Relaxed point defects in Co3PtFe4 (R-3m)

Each is one defect in a periodic cell, named by the atoms that it adds and removes. Nearby atoms may have rearranged, and its site needn't be the most stable one. Unless it was free, the lattice is the bulk crystal's, which may come from another functional.

One Fe vacancy (Co33Fe43Pt11, net moment 200.6 μB), relaxed in r2SCAN:
87
Lattice="8.2021 -7.1032 0 -8.2021 -2.3677 6.7001 -2.0505 -8.2871 -6.7001" pbc="T T T"
Co -2.039 -8.295 -6.695
Fe -0.004 -9.461 -5.951
Co 4.121 -14.221 -5.023
Co 2.059 -10.659 -5.031
Co -2.04 -10.637 -5.026
Fe 4.111 -11.863 -4.304
Fe 0 -11.817 -4.302
Fe 2.039 -8.292 -4.306
Pt -2.045 -13.018 -3.351
Pt 4.097 -9.488 -3.359
Pt -4.029 -9.431 -3.395
Pt -0.065 -9.427 -3.392
Pt -2.049 -6.001 -3.392
Pt 2.048 -13.013 -3.341
Fe 0.003 -14.209 -2.402
Fe 6.151 -10.719 -2.431
Fe -6.093 -10.626 -2.431
Fe -2.046 -10.634 -2.429
Fe 1.996 -10.623 -2.43
Fe -4.091 -7.11 -2.427
Fe -0.011 -7.107 -2.424
Co -4.083 -11.842 -1.694
Co -0.011 -11.838 -1.686
Co 4.081 -11.842 -1.694
Co -6.148 -8.28 -1.682
Co -2.05 -8.284 -1.701
Co 2.05 -8.277 -1.687
Co 6.154 -8.312 -1.694
Co 0.013 -4.74 -1.684
Fe -6.131 -13.025 -0.764
Fe -2.046 -13.026 -0.755
Fe -4.09 -9.466 -0.776
Fe -0.009 -9.46 -0.771
Fe 4.095 -9.481 -0.767
Fe -2.055 -5.925 -0.775
Fe 2.041 -13.017 -0.747
Fe -8.198 -9.48 -0.737
Fe 2.064 -5.915 -0.742
Fe 0.016 -2.364 -0.74
Co -4.087 -14.216 -0.009
Co -0.002 -14.21 0
Co -6.139 -10.658 -0.015
Co -2.048 -10.658 -0.011
Co 2.043 -10.651 -0.012
Co -4.108 -7.104 -0.007
Co 0.005 -7.093 -0.006
Co 4.11 -7.114 -0.005
Co -2.048 -3.555 -0.019
Co 2.072 -3.551 -0.003
Fe -4.094 -11.844 0.74
Fe -2.049 -8.286 0.731
Fe 2.052 -8.284 0.75
Fe 6.178 -8.284 0.746
Fe -4.1 -4.737 0.738
Fe -2.045 -15.423 0.753
Fe -0.003 -11.84 0.751
Fe -6.162 -8.3 0.76
Fe 4.129 -4.751 0.759
Fe 0.008 -4.716 0.753
Co -2.048 -13.034 1.675
Co -8.21 -9.482 1.68
Co -4.099 -9.475 1.674
Co 0.002 -9.473 1.678
Co 4.107 -9.47 1.668
Co -6.151 -5.925 1.686
Co -2.043 -5.917 1.672
Co 2.061 -5.915 1.687
Fe -2.051 -10.669 2.393
Fe 2.055 -10.658 2.393
Fe -8.208 -7.123 2.405
Fe -4.091 -7.106 2.396
Fe 0.01 -7.102 2.395
Fe 4.123 -7.104 2.403
Fe -2.033 -3.531 2.386
Pt -2.032 -8.302 3.345
Pt -4.084 -4.727 3.338
Pt 0 -11.843 3.357
Pt -6.141 -8.291 3.36
Pt 2.057 -8.297 3.356
Fe -4.09 -9.482 4.293
Fe 0.011 -9.482 4.335
Fe -6.136 -5.917 4.296
Fe -2.04 -5.928 4.288
Co -4.084 -7.111 5.014
Co 0.008 -7.107 5.013
Co -6.123 -3.551 5.007
Fe -2.031 -8.308 5.958

One Co vacancy (Co32Fe44Pt11, net moment 200.1 μB), relaxed in r2SCAN:
87
Lattice="8.2021 -7.1032 0 -8.2021 -2.3677 6.7001 -2.0505 -8.2871 -6.7001" pbc="T T T"
Fe -0.024 -9.439 -6.022
Fe -2.053 -8.281 -5.312
Co 4.014 -14.185 -4.977
Co 2.047 -10.652 -5.031
Fe 4.096 -11.855 -4.302
Fe 0.001 -11.816 -4.288
Fe 2.036 -8.281 -4.301
Pt 4.082 -9.488 -3.371
Pt -4.016 -9.418 -3.433
Pt -0.093 -9.404 -3.424
Pt -2.055 -6.015 -3.431
Pt 2.032 -13.018 -3.327
Fe -0.005 -14.222 -2.387
Fe 6.158 -10.71 -2.441
Fe -6.106 -10.617 -2.44
Fe -2.05 -10.638 -2.417
Fe 1.986 -10.619 -2.429
Fe -4.099 -7.111 -2.414
Fe -0.009 -7.092 -2.413
Co -2.054 -15.323 -1.711
Co -4.09 -11.837 -1.7
Co -0.014 -11.833 -1.671
Co 4.081 -11.842 -1.698
Co 6.089 -8.351 -1.724
Co -6.143 -8.279 -1.669
Co -2.049 -8.283 -1.695
Co 2.039 -8.279 -1.678
Co 0.006 -4.74 -1.679
Fe -6.146 -13.013 -0.768
Fe -2.049 -13.023 -0.752
Fe -4.084 -9.465 -0.789
Fe -0.01 -9.461 -0.768
Fe 4.088 -9.48 -0.77
Fe -2.055 -5.93 -0.793
Fe 2.046 -13.012 -0.737
Fe -8.223 -9.478 -0.674
Fe 2.051 -5.921 -0.736
Fe 0.006 -2.339 -0.685
Co -4.113 -14.196 -0.007
Co 0.012 -14.18 0.021
Co -2.049 -10.656 -0.003
Co 2.041 -10.653 -0.004
Co -6.121 -10.644 -0.014
Co -4.092 -7.105 0.004
Co -0.002 -7.102 0.003
Co 4.071 -7.115 0.014
Co -2.062 -3.578 -0.021
Co 2.063 -3.562 0.007
Fe -2.057 -15.419 0.685
Fe -4.102 -11.837 0.736
Fe 6.173 -8.28 0.674
Fe -4.096 -4.746 0.737
Fe 0.004 -11.828 0.793
Fe -6.138 -8.278 0.77
Fe -2.041 -8.297 0.768
Fe 2.034 -8.293 0.789
Fe -0.001 -4.736 0.752
Fe 4.096 -4.745 0.768
Co -2.056 -13.018 1.679
Co -4.09 -9.479 1.678
Co -0.001 -9.475 1.695
Co 4.093 -9.48 1.669
Co -8.139 -9.407 1.724
Co -6.132 -5.916 1.698
Co -2.036 -5.925 1.671
Co 2.039 -5.921 1.7
Co 0.003 -2.436 1.711
Fe -2.041 -10.667 2.413
Fe 2.049 -10.647 2.414
Fe -4.037 -7.139 2.429
Fe -0.001 -7.12 2.417
Fe 4.056 -7.141 2.44
Fe -8.209 -7.048 2.441
Fe -2.046 -3.536 2.387
Pt -4.082 -4.74 3.327
Pt 0.004 -11.743 3.431
Pt -1.958 -8.354 3.424
Pt -6.133 -8.271 3.371
Pt 1.965 -8.34 3.433
Pt 0 -4.735 3.35
Fe -4.087 -9.477 4.301
Fe -6.147 -5.903 4.302
Fe -2.051 -5.942 4.288
Co -4.098 -7.106 5.031
Co -6.065 -3.573 4.977
Fe 0.003 -9.477 5.312
Fe -2.026 -8.32 6.022

One Pt vacancy (Co33Fe44Pt10, net moment 203.2 μB), relaxed in r2SCAN:
87
Lattice="8.2021 -7.1032 0 -8.2021 -2.3677 6.7001 -2.0505 -8.2871 -6.7001" pbc="T T T"
Fe -0.02 -9.463 -5.957
Co 4.092 -14.198 -5.022
Co -2.061 -10.658 -5.013
Co 2.041 -10.653 -5.019
Fe -0.02 -11.854 -4.288
Fe 4.104 -11.813 -4.305
Fe -2.059 -8.283 -4.306
Fe 2.046 -8.287 -4.295
Pt -0.009 -9.471 -3.353
Pt 4.136 -9.415 -3.358
Pt -2.045 -5.918 -3.352
Pt 2.06 -13.022 -3.347
Pt -4.107 -9.472 -3.348
Fe 0.004 -14.207 -2.405
Fe -6.174 -10.675 -2.421
Fe -2.054 -10.68 -2.395
Fe 6.157 -10.651 -2.411
Fe 2.07 -10.639 -2.412
Fe -4.093 -7.107 -2.394
Fe 0.021 -7.094 -2.395
Co -4.111 -11.878 -1.694
Co 0.009 -11.841 -1.681
Co 4.111 -11.835 -1.687
Co -6.153 -8.298 -1.685
Co -2.041 -8.295 -1.678
Co 2.086 -8.267 -1.695
Co 6.148 -8.309 -1.656
Co -0.001 -4.729 -1.681
Co -2.025 -15.368 -1.646
Fe -6.17 -13.02 -0.762
Fe -8.214 -9.473 -0.756
Fe -4.087 -9.489 -0.76
Fe 0.011 -9.461 -0.76
Fe 4.106 -9.46 -0.762
Fe -2.046 -5.938 -0.752
Fe -0.009 -2.348 -0.754
Fe -2.057 -13.016 -0.743
Fe 2.07 -13.031 -0.743
Fe 2.046 -5.924 -0.747
Co -4.115 -14.207 -0.012
Co 0.01 -14.201 0.009
Co -6.162 -10.66 -0.009
Co -2.037 -10.654 0.013
Co 2.069 -10.659 -0.004
Co -4.087 -7.119 0.012
Co 0 -7.107 0.014
Co 4.101 -7.099 -0.014
Co -2.051 -3.551 0
Co 2.031 -3.547 0.004
Fe -4.095 -11.845 0.743
Fe 2.054 -8.282 0.747
Fe -2.065 -15.372 0.761
Fe 0.018 -11.841 0.762
Fe -6.14 -8.285 0.756
Fe 6.146 -8.268 0.752
Fe -4.092 -4.755 0.754
Fe -0.005 -4.746 0.762
Fe 4.089 -4.745 0.76
Fe -2.042 -8.293 0.86
Co -4.127 -9.493 1.647
Co -2.041 -12.983 1.694
Co -8.201 -9.46 1.685
Co 0.04 -9.489 1.65
Co 4.101 -9.477 1.681
Co -6.113 -5.938 1.694
Co -2.048 -5.898 1.656
Co 2.015 -5.939 1.695
Fe 2.075 -10.671 2.416
Fe -8.18 -7.083 2.421
Fe 4.08 -7.112 2.395
Fe -2.056 -3.555 2.411
Fe -2.045 -10.425 2.466
Fe -3.903 -7.226 2.471
Fe -0.19 -7.22 2.471
Pt 1.995 -8.29 3.348
Pt -0.03 -11.776 3.35
Pt -6.096 -8.284 3.353
Pt -4.072 -4.798 3.35
Pt -0.035 -4.791 3.358
Fe -3.912 -9.354 4.229
Fe -0.198 -9.348 4.23
Fe -2.056 -6.149 4.235
Fe -6.176 -5.903 4.284
Co -4.141 -7.085 5.05
Co -6.19 -3.533 5.006
Fe -2.06 -8.28 5.841
Co -0.014 -9.455 6.688
